Relaxed point defects in NaZr2Cu3O6 (P63/mcm)

Each is one defect in a periodic cell, named by the atoms that it adds and removes. Nearby atoms may have rearranged, and its site needn't be the most stable one. Unless it was free, the lattice is the bulk crystal's, which may come from another functional.

O in place of one Zr atom (Cu18Na6O37Zr11, charge -5, atomic moments summing to 0.8 μB), loosely relaxed in r2SCAN:
72
Lattice="8.6196 4.9765 0 0 9.953 0 0 0 11.5745" pbc="T T T"
Zr 2.81 1.709 0.018
Zr 0.014 6.555 0.009
Na 5.876 9.896 0.008
Zr 5.759 3.33 0.11
O 7.747 7.194 0.389
O 4.881 4.941 1.062
O 1.821 6.883 1.112
O 4.677 8.073 1.099
O 2.181 9.929 1.114
O 4.803 11.72 1.07
O 7.59 13.217 1.07
O 2.16 3.09 1.23
O 7.773 10.291 1.227
O 7.27 6.302 1.519
Cu 1.582 3.214 2.933
Cu 4.936 4.937 2.872
Cu 1.823 6.902 2.918
Cu 4.623 8.072 2.903
Cu 8.002 9.747 2.926
Cu 2.191 9.91 2.919
Cu 4.75 11.791 2.878
Cu 7.558 13.135 2.883
Cu 7.896 7.28 3.01
O 4.975 5.026 4.706
O 1.775 6.824 4.748
O 4.696 8.078 4.731
O 2.149 9.995 4.749
O 4.65 11.765 4.707
O 7.608 13.083 4.719
O 1.974 3.177 4.788
O 7.508 6.641 4.807
O 7.802 10.097 4.773
Zr 8.614 8.291 5.46
Zr 5.744 3.325 5.6
Zr 2.878 8.298 5.729
Na 5.727 9.981 5.74
Na 2.898 4.996 5.804
Na 0 9.925 5.808
Zr 2.861 1.689 5.935
Zr 0.001 6.61 5.947
Zr 5.783 6.647 5.915
O 0.979 1.832 6.747
O 6.829 8.233 6.705
O 0.806 4.917 6.772
O 6.457 4.907 6.85
O 6.761 11.849 6.845
O 4.013 3.153 6.855
O 3.884 6.823 6.866
O 1.092 8.165 6.873
O 3.659 9.917 6.869
Cu 1.198 1.695 8.546
Cu 6.469 8.178 8.477
Cu 0.835 5.129 8.585
Cu 4.024 3.092 8.686
Cu 6.414 4.914 8.677
Cu 3.878 6.813 8.709
Cu 1.089 8.157 8.709
Cu 3.708 9.905 8.715
Cu 6.806 11.887 8.678
O 6.161 8.145 10.194
O 1.366 1.562 10.289
O 0.86 5.289 10.344
O 4.008 3.108 10.493
O 6.446 4.954 10.483
O 3.819 6.714 10.53
O 1.073 8.245 10.521
O 3.742 9.908 10.536
O 6.825 11.868 10.485
Na 0.019 0.137 11.522
Zr 5.821 6.697 11.525
Zr 2.893 8.302 11.489
Na 2.764 4.913 11.572

Na in place of one O atom (Cu18Na7O35Zr12, charge +1), loosely relaxed in r2SCAN:
72
Lattice="8.6196 4.9765 0 0 9.953 0 0 0 11.5745" pbc="T T T"
Zr 0.055 3.333 0.001
Zr 0.05 6.621 0.004
Zr 2.951 1.719 0.132
Zr 2.959 8.231 0.132
O 1.844 3.17 1.106
O 5.108 4.974 1.064
O 1.846 6.781 1.106
O 7.587 6.867 1.112
O 4.811 8.107 1.068
O 7.909 9.95 1.069
O 4.811 11.799 1.063
O 7.587 13.044 1.105
Na 0.065 9.957 1.738
Cu 2.617 9.955 2.62
Cu 1.868 3.05 2.916
Cu 5.032 4.981 2.887
Cu 1.879 6.911 2.92
Cu 7.451 7.111 2.932
Cu 4.685 8.198 2.889
Cu 7.854 9.953 2.898
Cu 4.693 11.702 2.886
Cu 7.45 12.809 2.924
O 2.25 9.953 4.613
O 1.818 3.118 4.727
O 4.99 4.977 4.704
O 1.806 6.836 4.734
O 7.548 6.845 4.728
O 4.702 8.135 4.713
O 7.888 9.952 4.722
O 4.689 11.765 4.712
O 7.557 13.056 4.719
Na 0.003 0.002 5.773
Zr 0.016 3.323 5.796
Na 2.878 4.975 5.794
Zr 0 6.63 5.818
Zr 5.729 6.646 5.79
Zr 2.885 8.326 5.755
Zr 2.871 11.583 5.773
Zr 5.739 13.257 5.765
Na 5.749 9.955 5.852
O 6.479 4.975 6.826
O 1.077 1.853 6.87
O 3.961 3.103 6.868
O 0.764 4.978 6.871
O 3.95 6.852 6.874
O 1.086 8.103 6.866
O 6.818 8.112 6.862
O 3.543 9.953 6.941
O 6.81 11.801 6.868
Cu 6.301 4.968 8.628
Cu 1.267 2.052 8.673
Cu 3.95 3.102 8.696
Cu 0.805 4.975 8.69
Cu 3.949 6.857 8.7
Cu 1.262 7.903 8.675
Cu 6.849 8.098 8.673
Cu 6.846 11.809 8.678
Cu 3.449 9.947 8.778
Na 0.101 9.957 10.084
O 6.508 4.981 10.447
O 1.191 1.911 10.513
O 3.982 3.116 10.536
O 0.809 4.979 10.515
O 3.983 6.839 10.536
O 1.191 8.048 10.518
O 6.893 8.089 10.489
O 6.889 11.81 10.492
O 3.441 9.954 10.64
Zr 5.82 13.27 11.547
Na 2.934 4.977 11.565
Zr 5.816 6.638 11.559
Na 5.791 9.951 11.556

Na in place of one O atom (Cu18Na7O35Zr12, charge +3), loosely relaxed in r2SCAN:
72
Lattice="8.6196 4.9765 0 0 9.953 0 0 0 11.5745" pbc="T T T"
Zr 0.01 6.622 0.017
Na 2.907 4.971 0.205
O 1.849 3.028 1.023
O 7.622 6.768 1.034
O 1.867 6.914 1.029
O 4.617 8.036 0.988
O 4.621 11.869 0.998
O 5.058 4.977 1.051
O 7.894 9.942 1.073
O 7.635 13.165 1.057
Cu 1.767 3.039 2.842
Cu 1.789 6.857 2.849
Cu 4.818 7.576 2.788
Cu 4.832 12.34 2.798
Cu 5.05 4.979 2.854
Cu 7.582 6.705 2.852
Cu 7.91 9.948 2.891
Cu 7.651 13.282 2.881
Na 3.972 9.96 3.145
Cu 0.694 10.112 3.51
O 4.663 8.095 4.574
O 2.229 9.942 4.592
O 4.655 11.809 4.586
O 1.781 3.09 4.656
O 4.989 4.967 4.651
O 7.599 6.742 4.67
O 1.778 6.84 4.664
O 7.848 9.945 4.705
O 7.605 13.156 4.695
Na 2.866 4.971 5.697
Zr 5.728 6.63 5.701
Zr 5.749 13.266 5.708
Zr 2.858 1.665 5.777
Zr 0.013 3.327 5.759
Zr 2.865 8.277 5.76
Zr 8.616 11.6 5.757
Na 5.762 9.949 6.035
Na 8.561 4.962 6.281
O 1.085 1.868 6.842
O 3.941 3.127 6.778
O 0.738 4.971 6.844
O 6.375 4.98 6.827
O 3.938 6.817 6.773
O 6.827 8.041 6.817
O 1.097 8.065 6.845
O 6.823 11.853 6.838
O 3.553 9.949 6.893
Cu 1.122 1.884 8.649
Cu 3.97 3.276 8.584
Cu 6.369 4.969 8.64
Cu 3.963 6.677 8.578
Cu 6.861 8.05 8.648
Cu 0.796 4.973 8.677
Cu 1.13 8.047 8.656
Cu 3.423 9.947 8.743
Cu 6.863 11.851 8.669
O 4.011 3.337 10.404
O 4.004 6.61 10.395
O 1.064 1.849 10.461
O 0.814 4.99 10.521
O 6.51 4.976 10.457
O 1.06 8.091 10.47
O 6.837 8.109 10.485
O 6.851 11.798 10.507
O 3.441 9.953 10.641
Zr 2.966 1.918 11.269
Zr 2.967 8.031 11.256
Na 0.007 9.953 11.257
Zr 0.013 3.341 11.536
Na 5.734 9.952 11.544
Zr 5.836 6.608 11.56
Zr 5.852 13.299 11.569

Na in place of one O atom (Cu18Na7O35Zr12, charge -1), loosely relaxed in r2SCAN:
72
Lattice="8.6196 4.9765 0 0 9.953 0 0 0 11.5745" pbc="T T T"
Zr 0.046 3.319 0.136
Na 5.751 9.969 0.092
Zr 5.804 13.28 0.135
Na 2.944 5 0.16
Zr 2.954 8.264 0.233
O 4.676 11.828 1.036
O 1.892 3.121 1.065
O 5.154 5.058 1.09
O 1.797 6.752 1.088
O 7.494 6.89 1.131
O 4.801 8.045 1.086
Na 0.171 10.035 1.107
O 7.898 10.007 1.087
O 7.659 13.048 1.108
Cu 2.45 9.752 2.771
Cu 1.908 2.957 2.907
Cu 5.128 5.044 2.898
Cu 1.856 7.097 2.904
Cu 4.591 8.124 2.91
Cu 7.892 9.968 2.911
Cu 4.518 11.702 2.882
Cu 7.639 12.981 2.929
Cu 7.45 6.962 2.951
O 1.848 3.037 4.748
O 5.042 5.017 4.701
O 1.777 6.845 4.727
O 4.707 8.053 4.737
O 7.912 9.962 4.731
O 4.625 11.736 4.733
O 7.623 13.056 4.736
O 7.509 6.812 4.753
O 2.192 9.991 4.788
Zr 0.048 3.272 5.735
Na 2.889 4.97 5.68
Zr 2.903 8.334 5.743
Na 0.014 9.944 5.696
Zr 5.725 13.233 5.655
Na 5.768 9.932 5.766
Zr 0.021 6.616 5.88
Zr 5.736 6.623 5.935
Zr 2.876 11.576 6.111
O 4.023 3.271 6.801
O 0.926 1.809 6.901
O 0.789 4.931 6.877
O 6.486 4.922 6.859
O 3.911 6.777 6.903
O 1.128 8.057 6.929
O 6.832 8.134 6.877
O 3.726 9.83 6.923
O 6.793 11.801 6.861
Cu 1.651 2.035 8.708
Cu 3.866 2.955 8.686
Cu 0.854 4.939 8.701
Cu 6.155 4.898 8.659
Cu 3.935 6.735 8.724
Cu 1.287 7.784 8.728
Cu 6.826 8.151 8.689
Cu 6.778 11.824 8.682
Cu 3.484 10.445 8.759
Na 0.056 9.965 9.613
O 0.81 4.928 10.529
O 6.559 4.957 10.47
O 1.176 8.133 10.545
O 6.886 8.166 10.506
O 6.839 11.837 10.506
O 0.933 1.77 10.627
O 4.087 3.401 10.561
O 3.922 6.813 10.555
O 3.548 9.892 10.728
Zr 2.942 1.816 11.228
Zr 5.801 6.651 11.423
Zr 0.046 6.625 11.49

Na in place of one O atom (Cu18Na7O35Zr12, charge -3), loosely relaxed in r2SCAN:
72
Lattice="8.6196 4.9765 0 0 9.953 0 0 0 11.5745" pbc="T T T"
Zr 8.613 11.628 0.095
Zr 2.838 1.737 0.236
Zr 5.707 6.624 0.325
O 1.732 3.303 1.034
O 4.931 4.787 1.003
O 1.853 6.805 1.008
O 7.694 6.805 0.998
O 4.546 8.221 1.033
O 7.81 9.91 1.047
O 7.478 13.104 1.027
O 4.725 11.852 1.079
Cu 1.792 10.338 2.608
Cu 1.902 6.859 2.847
Cu 7.442 13.17 2.849
Cu 1.812 3.03 2.855
Cu 5.171 5.028 2.867
Cu 7.198 6.626 2.867
Cu 4.95 7.405 2.862
Cu 7.852 9.919 2.866
Cu 4.786 12.431 2.871
Na 4.339 9.872 3.066
O 1.777 3.16 4.691
O 4.928 4.803 4.732
O 7.721 6.781 4.726
O 1.871 6.864 4.684
O 4.625 8.285 4.694
O 2.192 9.941 4.667
O 7.854 9.905 4.685
O 4.71 11.809 4.659
O 7.509 13.096 4.67
Zr 5.709 6.641 5.429
Zr 0.043 6.662 5.63
Zr 2.868 11.588 5.653
Na 2.872 4.962 5.772
Zr 8.601 8.261 5.847
Na 0.025 9.948 5.762
Zr 5.753 3.332 5.921
Na 5.777 9.962 5.939
Zr 2.931 8.314 6.06
O 4.04 6.696 6.726
O 0.747 5.027 6.816
O 6.515 5.023 6.807
O 0.946 8.118 6.784
O 6.766 8.062 6.812
O 6.87 11.763 6.836
O 1.117 1.857 6.88
O 3.917 3.116 6.862
O 3.68 10.113 6.862
Cu 0.729 5.053 8.639
Cu 6.486 5.06 8.647
Cu 3.755 7.193 8.628
Cu 1.47 8.086 8.649
Cu 1.141 1.839 8.702
Cu 3.898 3.088 8.677
Cu 6.664 8.03 8.655
Cu 3.401 9.578 8.729
Cu 6.843 11.763 8.653
O 1.119 1.838 10.527
O 3.854 3.102 10.495
O 0.698 5.037 10.46
O 6.519 5.028 10.488
O 4.068 6.596 10.538
O 0.911 8.114 10.526
O 6.704 8.088 10.499
O 6.818 11.722 10.471
O 3.442 10.064 10.717
Zr 2.92 8.139 11.168
Zr 5.74 3.339 11.343
Zr 8.546 8.284 11.436
Na 2.855 4.956 11.524
Na 8.599 4.982 11.51
Na 5.672 9.961 11.481

Na in place of one O atom (Cu18Na7O35Zr12, charge +2, atomic moments summing to 0.5 μB), loosely relaxed in r2SCAN:
72
Lattice="8.6196 4.9765 0 0 9.953 0 0 0 11.5745" pbc="T T T"
Zr 0.053 3.336 0.005
Zr 0.047 6.619 0.022
Na 5.784 9.952 0.007
Zr 5.858 13.284 0.043
Na 2.943 4.975 0.145
Zr 5.853 6.623 0.064
O 4.741 8.101 1.033
O 4.749 11.805 1.034
O 1.862 3.075 1.085
O 5.107 4.971 1.118
O 7.634 6.825 1.13
O 1.867 6.882 1.085
O 7.916 9.948 1.082
O 7.629 13.086 1.126
Na 0.175 9.954 1.884
Cu 2.807 9.96 2.797
Cu 1.862 3.028 2.9
Cu 5.038 4.985 2.932
Cu 1.861 6.931 2.902
Cu 7.439 7.097 2.942
Cu 4.684 8.167 2.863
Cu 7.859 9.958 2.91
Cu 4.691 11.736 2.865
Cu 7.442 12.807 2.936
O 2.186 9.953 4.615
O 1.795 3.121 4.706
O 4.988 4.977 4.736
O 1.786 6.835 4.71
O 7.53 6.858 4.737
O 4.693 8.123 4.687
O 7.878 9.953 4.73
O 4.685 11.783 4.692
O 7.536 13.048 4.729
Zr 2.876 8.307 5.741
Zr 0.007 3.331 5.813
Na 2.867 4.977 5.763
Na 8.618 4.977 5.785
Zr 5.724 6.648 5.805
Na 5.744 9.954 5.848
Zr 2.862 11.601 5.753
Zr 8.612 11.602 5.824
Zr 5.737 13.261 5.793
O 1.075 1.843 6.85
O 6.477 4.979 6.849
O 1.084 8.112 6.845
O 3.932 3.109 6.852
O 0.757 4.98 6.892
O 3.923 6.847 6.856
O 6.813 8.108 6.884
O 3.549 9.955 6.897
O 6.806 11.803 6.887
Cu 1.252 2.044 8.644
Cu 6.257 4.969 8.647
Cu 1.252 7.91 8.643
Cu 3.944 3.172 8.67
Cu 0.823 4.974 8.715
Cu 3.945 6.785 8.671
Cu 6.849 8.099 8.698
Cu 3.48 9.946 8.731
Cu 6.848 11.808 8.699
Na 0.041 9.955 10.075
O 1.151 1.903 10.474
O 4.004 3.225 10.505
O 6.464 4.983 10.472
O 4.008 6.716 10.502
O 1.145 8.051 10.475
O 6.885 8.075 10.523
O 6.888 11.824 10.522
O 0.841 4.982 10.55
O 3.482 9.955 10.601
Zr 2.988 1.809 11.481
Zr 2.996 8.136 11.458

Na in place of one O atom (Cu18Na7O35Zr12, charge -2, atomic moments summing to 0.6 μB), loosely relaxed in r2SCAN:
72
Lattice="8.6196 4.9765 0 0 9.953 0 0 0 11.5745" pbc="T T T"
Na 5.767 9.968 0.047
Zr 0.05 3.316 0.15
Na 2.938 4.993 0.117
Zr 5.799 13.268 0.129
Zr 2.961 8.262 0.326
O 4.693 11.807 1.046
O 1.897 3.124 1.051
O 5.144 5.049 1.091
O 1.779 6.705 1.089
O 7.508 6.875 1.134
O 4.869 8.073 1.074
Na 0.173 10.026 1.14
O 7.885 9.997 1.088
O 7.658 13.048 1.113
Cu 2.43 9.879 2.806
Cu 1.918 2.814 2.895
Cu 5.135 5.02 2.899
Cu 2.014 7.447 2.889
Cu 4.388 8.258 2.902
Cu 7.855 9.948 2.912
Cu 4.505 11.676 2.891
Cu 7.63 12.997 2.935
Cu 7.5 6.936 2.954
O 1.854 3.028 4.745
O 5.041 5.016 4.701
O 1.744 6.779 4.69
O 4.799 8.084 4.736
O 7.889 9.957 4.732
O 4.624 11.733 4.743
O 7.622 13.062 4.741
O 7.519 6.788 4.758
O 2.112 10.07 4.824
Zr 2.898 8.332 5.563
Zr 0.053 3.265 5.702
Na 2.887 4.961 5.688
Zr 5.72 13.233 5.66
Na -0.001 9.942 5.781
Na 5.773 9.934 5.807
Zr 0.047 6.617 5.874
Zr 5.719 6.641 5.939
Zr 2.867 11.564 6.152
O 4.03 3.272 6.819
O 0.914 1.836 6.928
O 0.781 4.923 6.869
O 6.479 4.922 6.864
O 3.886 6.796 6.867
O 1.158 8.063 6.89
O 6.844 8.126 6.877
O 3.705 9.798 6.88
O 6.797 11.808 6.863
Cu 1.647 1.983 8.723
Cu 3.862 2.866 8.695
Cu 0.827 4.943 8.692
Cu 6.18 4.912 8.661
Cu 3.91 6.794 8.704
Cu 1.344 7.841 8.702
Cu 6.838 8.129 8.686
Cu 3.472 10.348 8.746
Cu 6.774 11.827 8.682
Na 0.047 9.937 9.687
O 0.796 4.918 10.518
O 6.544 4.95 10.472
O 1.188 8.123 10.538
O 6.901 8.147 10.5
O 6.845 11.843 10.504
O 0.935 1.766 10.621
O 4.083 3.368 10.566
O 3.922 6.821 10.551
O 3.566 9.861 10.722
Zr 2.938 1.766 11.24
Zr 5.785 6.663 11.434
Zr 0.08 6.625 11.501

Na in place of one O atom (Cu18Na7O35Zr12, charge -4, atomic moments summing to 0.6 μB), loosely relaxed in r2SCAN:
72
Lattice="8.6196 4.9765 0 0 9.953 0 0 0 11.5745" pbc="T T T"
Zr 0.011 6.655 0.112
Zr 2.874 1.733 0.33
Zr 5.709 6.638 0.322
O 1.72 3.322 1.03
O 4.927 4.784 0.987
O 1.876 6.814 1.005
O 7.68 6.823 1.046
O 4.586 8.262 1.001
O 4.827 11.807 1.044
O 7.49 13.106 1.031
O 7.812 9.922 1.058
Cu 2.087 10.207 2.671
Cu 1.956 6.931 2.846
Cu 2.065 2.715 2.858
Cu 5.076 5.008 2.863
Cu 7.003 6.671 2.877
Cu 4.738 7.392 2.863
Cu 7.879 9.957 2.872
Cu 4.559 12.465 2.865
Cu 7.404 13.128 2.855
Na 4.907 9.937 2.983
O 1.713 3.227 4.695
O 4.901 4.8 4.738
O 7.668 6.803 4.709
O 1.856 6.864 4.686
O 4.604 8.317 4.719
O 2.083 9.864 4.714
O 7.819 9.914 4.684
O 4.788 11.758 4.681
O 7.486 13.101 4.676
Zr 5.672 6.652 5.432
Zr 2.844 11.591 5.479
Zr 0.025 6.668 5.617
Na 2.845 4.966 5.791
Na 8.604 4.976 5.774
Zr 5.718 3.32 5.931
Zr 8.598 8.247 5.854
Na 5.747 9.962 6.013
Zr 2.894 8.345 6.081
O 4.013 6.705 6.735
O 3.869 3.088 6.823
O 0.703 5.031 6.823
O 6.486 5.025 6.816
O 0.907 8.103 6.809
O 6.738 8.055 6.822
O 3.628 10.151 6.829
O 6.86 11.769 6.841
O 1.112 1.847 6.861
Cu 0.69 5.043 8.644
Cu 3.744 7.245 8.635
Cu 1.18 1.811 8.697
Cu 3.858 3.022 8.651
Cu 6.494 5.065 8.654
Cu 6.669 8.019 8.66
Cu 1.463 8.118 8.662
Cu 3.375 9.657 8.71
Cu 6.86 11.782 8.651
O 1.128 1.819 10.539
O 3.87 3.092 10.482
O 0.691 5.037 10.465
O 6.534 5.037 10.496
O 4.065 6.625 10.54
O 0.915 8.131 10.538
O 6.732 8.071 10.498
O 6.858 11.738 10.461
O 3.467 10.101 10.677
Zr 2.926 8.199 11.174
Zr 5.741 3.327 11.335
Na 5.7 9.961 11.376
Na 2.857 4.956 11.499
Zr 8.591 8.264 11.459
Na 8.609 4.986 11.561

Na in place of one Zr atom (Cu18Na7O36Zr11, charge -3), loosely relaxed in r2SCAN:
72
Lattice="8.6196 4.9765 0 0 9.953 0 0 0 11.5745" pbc="T T T"
Na 0.001 3.316 -0.001
Na 2.827 4.949 0
Zr 5.81 6.682 0.001
Na 5.797 9.925 -0.001
Zr 5.75 13.268 0.045
O 4.922 4.935 1.057
O 1.799 6.868 1.105
O 4.647 8.083 1.112
O 2.175 9.938 1.105
O 7.781 10.161 1.15
O 4.762 11.744 1.061
O 7.564 13.183 1.055
O 2.039 3.112 1.151
O 7.426 6.638 1.155
Cu 1.963 3.141 2.925
Cu 4.958 4.958 2.872
Cu 7.494 6.687 2.931
Cu 1.809 6.867 2.916
Cu 4.636 8.083 2.919
Cu 2.175 9.941 2.915
Cu 7.8 10.09 2.925
Cu 4.718 11.775 2.875
Cu 7.562 13.132 2.868
O 1.83 3.158 4.747
O 4.978 4.988 4.71
O 2.135 9.941 4.749
O 7.849 9.954 4.746
O 4.679 11.769 4.713
O 7.583 13.104 4.704
O 1.814 6.829 4.751
O 7.563 6.793 4.755
O 4.672 8.111 4.751
Zr 5.755 13.271 5.717
Na 0.001 0.001 5.788
Zr 2.864 1.663 5.799
Zr 0.009 3.319 5.777
Na 2.873 4.977 5.788
Zr 5.743 6.636 5.803
Zr 2.878 8.294 5.84
Na 5.75 9.954 5.785
Zr 8.613 11.612 5.794
O 1.045 1.821 6.829
O 3.96 3.139 6.823
O 0.772 4.979 6.825
O 6.488 4.962 6.829
O 6.804 8.138 6.821
O 6.797 11.809 6.826
O 3.928 6.795 6.87
O 1.048 8.128 6.863
O 3.645 9.964 6.863
Cu 1.14 1.713 8.649
Cu 0.822 5.102 8.648
Cu 6.654 8.118 8.643
Cu 3.979 3.107 8.657
Cu 6.449 4.953 8.662
Cu 3.905 6.801 8.705
Cu 1.058 8.155 8.702
Cu 3.667 9.928 8.702
Cu 6.815 11.847 8.658
O 1.202 1.659 10.422
O 0.839 5.183 10.423
O 6.584 8.092 10.418
O 3.978 3.106 10.466
O 6.447 4.965 10.472
O 3.859 6.769 10.517
O 1.062 8.203 10.517
O 3.706 9.914 10.516
O 6.82 11.843 10.467
Zr 2.88 8.295 11.528
Na 0.002 0.06 11.573
Zr 2.813 1.699 11.572
Zr 8.616 11.538 11.573

Na in place of one Zr atom (Cu18Na7O36Zr11, charge -2, atomic moments summing to 1 μB), loosely relaxed in r2SCAN:
72
Lattice="8.6196 4.9765 0 0 9.953 0 0 0 11.5745" pbc="T T T"
Na 2.823 4.948 0.003
Zr 5.807 6.675 -0.001
Na 5.8 9.924 0
Zr 8.618 11.544 0
Zr 5.752 13.267 0.042
O 4.926 4.936 1.06
O 1.798 6.87 1.109
O 4.649 8.08 1.106
O 2.175 9.937 1.107
O 4.76 11.747 1.059
O 7.565 13.181 1.056
O 2.037 3.112 1.154
O 7.423 6.642 1.154
O 7.786 10.16 1.151
Cu 1.963 3.13 2.925
Cu 4.985 4.961 2.869
Cu 7.469 6.69 2.924
Cu 1.802 6.876 2.914
Cu 4.636 8.074 2.911
Cu 2.178 9.941 2.912
Cu 7.823 10.1 2.92
Cu 4.707 11.784 2.869
Cu 7.555 13.12 2.866
O 1.828 3.151 4.745
O 4.988 4.989 4.704
O 1.808 6.832 4.744
O 7.556 6.798 4.746
O 4.676 8.107 4.739
O 2.136 9.943 4.742
O 7.856 9.957 4.74
O 4.675 11.773 4.704
O 7.581 13.097 4.7
Zr 5.754 13.265 5.716
Na 0 0.001 5.789
Zr 2.867 1.662 5.807
Zr 0.009 3.319 5.77
Na 2.874 4.977 5.787
Zr 5.737 6.64 5.807
Zr 2.887 8.296 5.827
Na 5.748 9.953 5.785
Zr 8.609 11.613 5.803
O 1.044 1.827 6.828
O 3.961 3.14 6.832
O 0.766 4.978 6.831
O 6.482 4.962 6.833
O 6.809 8.132 6.83
O 6.796 11.811 6.833
O 3.928 6.801 6.877
O 1.058 8.123 6.869
O 3.639 9.961 6.872
Cu 1.146 1.715 8.647
Cu 6.656 8.097 8.649
Cu 3.981 3.106 8.663
Cu 6.436 4.949 8.664
Cu 0.809 5.118 8.652
Cu 3.913 6.811 8.711
Cu 1.069 8.136 8.705
Cu 3.652 9.933 8.708
Cu 6.821 11.853 8.663
O 1.201 1.659 10.417
O 0.837 5.186 10.422
O 6.588 8.087 10.418
O 3.98 3.105 10.469
O 6.446 4.965 10.469
O 3.863 6.771 10.521
O 1.064 8.2 10.514
O 3.703 9.914 10.519
O 6.822 11.844 10.469
Zr 2.879 8.296 11.534
Na 0.002 0.064 11.571
Zr 2.805 1.701 11.573
Na 0.003 3.317 11.573

Cu in place of one O atom (Cu19Na6O35Zr12, charge +1), loosely relaxed in r2SCAN:
72
Lattice="8.6196 4.9765 0 0 9.953 0 0 0 11.5745" pbc="T T T"
Zr 0.016 3.336 0
Zr 0.003 6.621 0.009
Zr 5.784 13.276 0.025
Zr 2.892 1.744 0.115
Zr 5.775 6.614 0.052
Zr 2.899 8.2 0.125
O 7.686 6.639 1.032
O 7.662 13.233 1.017
O 1.804 3.199 1.101
O 5.023 4.964 1.092
O 1.797 6.75 1.106
O 4.75 8.115 1.1
O 7.848 9.944 1.06
O 4.746 11.781 1.088
Cu 0.451 10.045 1.509
Cu 2.385 9.927 2.745
Cu 1.864 3.01 2.912
Cu 5.027 4.982 2.909
Cu 7.643 6.715 2.882
Cu 1.876 6.946 2.918
Cu 4.614 8.198 2.919
Cu 7.851 9.95 2.884
Cu 4.625 11.701 2.909
Cu 7.674 13.229 2.859
O 1.859 3.108 4.728
O 5.011 4.982 4.72
O 1.858 6.848 4.735
O 7.573 6.827 4.701
O 4.721 8.137 4.739
O 2.292 9.952 4.688
O 7.897 9.952 4.7
O 4.713 11.77 4.731
O 7.592 13.097 4.679
Zr 0.042 3.321 5.76
Na 2.911 4.98 5.811
Zr 0.029 6.641 5.756
Zr 5.766 6.644 5.792
Zr 2.917 8.316 5.822
Na 0.045 9.957 5.766
Zr 2.905 11.594 5.823
Zr 5.783 13.268 5.759
Na 5.785 9.957 5.883
O 0.769 4.985 6.843
O 6.52 4.977 6.827
O 1.084 1.85 6.857
O 4.003 3.115 6.883
O 3.992 6.844 6.903
O 1.089 8.104 6.855
O 6.871 8.088 6.87
O 6.864 11.828 6.858
O 3.586 9.958 6.988
Cu 6.28 4.968 8.621
Cu 1.217 2.021 8.658
Cu 3.953 3.113 8.71
Cu 0.765 4.973 8.668
Cu 3.955 6.844 8.727
Cu 1.219 7.926 8.659
Cu 6.866 8.064 8.696
Cu 6.861 11.837 8.681
Cu 3.441 9.948 8.82
Na 0.016 9.946 10.304
O 6.363 4.979 10.441
O 1.17 1.953 10.483
O 0.743 4.973 10.5
O 1.176 7.991 10.488
O 6.838 8.06 10.532
O 6.834 11.825 10.512
O 3.945 3.112 10.552
O 3.951 6.834 10.564
O 3.399 9.949 10.688
Na 2.887 4.975 11.533
Na 5.732 9.946 11.519

Cu in place of one O atom (Cu19Na6O35Zr12, charge +3), loosely relaxed in r2SCAN:
72
Lattice="8.6196 4.9765 0 0 9.953 0 0 0 11.5745" pbc="T T T"
Zr 0.076 3.354 0.01
Zr 0.077 6.601 0.036
Zr 5.825 6.624 0.002
Na 5.757 9.951 0.122
Na 2.956 4.977 0.403
O 4.652 8.056 0.994
O 4.657 11.849 0.989
O 1.871 3.002 1.077
O 5.184 4.97 1.115
O 7.667 6.801 1.141
O 1.876 6.957 1.082
O 7.947 9.948 1.115
O 7.66 13.108 1.14
Cu 7.99 4.976 1.427
Cu 4.733 8.044 2.835
Cu 4.74 11.872 2.829
Cu 1.789 3.026 2.896
Cu 5.149 4.975 2.924
Cu 1.786 6.938 2.901
Cu 7.978 9.962 2.947
Cu 7.774 6.884 2.992
Cu 7.769 13.018 2.991
Cu 0.861 9.948 3.317
O 1.823 3.127 4.698
O 5.081 4.979 4.72
O 1.824 6.828 4.702
O 4.753 8.101 4.657
O 2.152 9.951 4.656
O 4.756 11.806 4.651
O 7.655 6.804 4.789
O 7.956 9.955 4.763
O 7.657 13.103 4.789
Na 2.931 4.976 5.701
Zr 2.932 8.313 5.699
Zr 2.937 11.594 5.691
Zr 5.797 6.649 5.783
Na 5.795 9.956 5.832
Zr 5.794 13.259 5.781
Zr 0.064 3.333 5.863
Zr 0.065 6.624 5.865
Na 0.047 9.955 6.122
O 3.98 3.114 6.815
O 3.979 6.838 6.815
O 1.189 1.88 6.857
O 0.835 4.978 6.932
O 6.478 4.976 6.867
O 1.184 8.077 6.863
O 6.862 8.098 6.908
O 3.61 9.953 6.872
O 6.864 11.814 6.909
Cu 1.308 2.089 8.636
Cu 3.954 3.26 8.619
Cu 6.255 4.968 8.649
Cu 3.96 6.696 8.62
Cu 1.308 7.858 8.64
Cu 6.877 8.104 8.725
Cu 3.478 9.95 8.713
Cu 6.878 11.805 8.727
Cu 0.928 4.973 8.752
Na 0.07 9.953 10.013
O 1.108 1.931 10.44
O 1.102 8.018 10.444
O 4.008 3.328 10.455
O 6.491 4.98 10.46
O 4.016 6.622 10.455
O 0.911 4.981 10.598
O 6.886 8.101 10.565
O 3.43 9.952 10.612
O 6.893 11.796 10.566
Zr 2.976 1.88 11.328
Zr 2.973 8.07 11.318
Zr 5.826 13.282 11.554
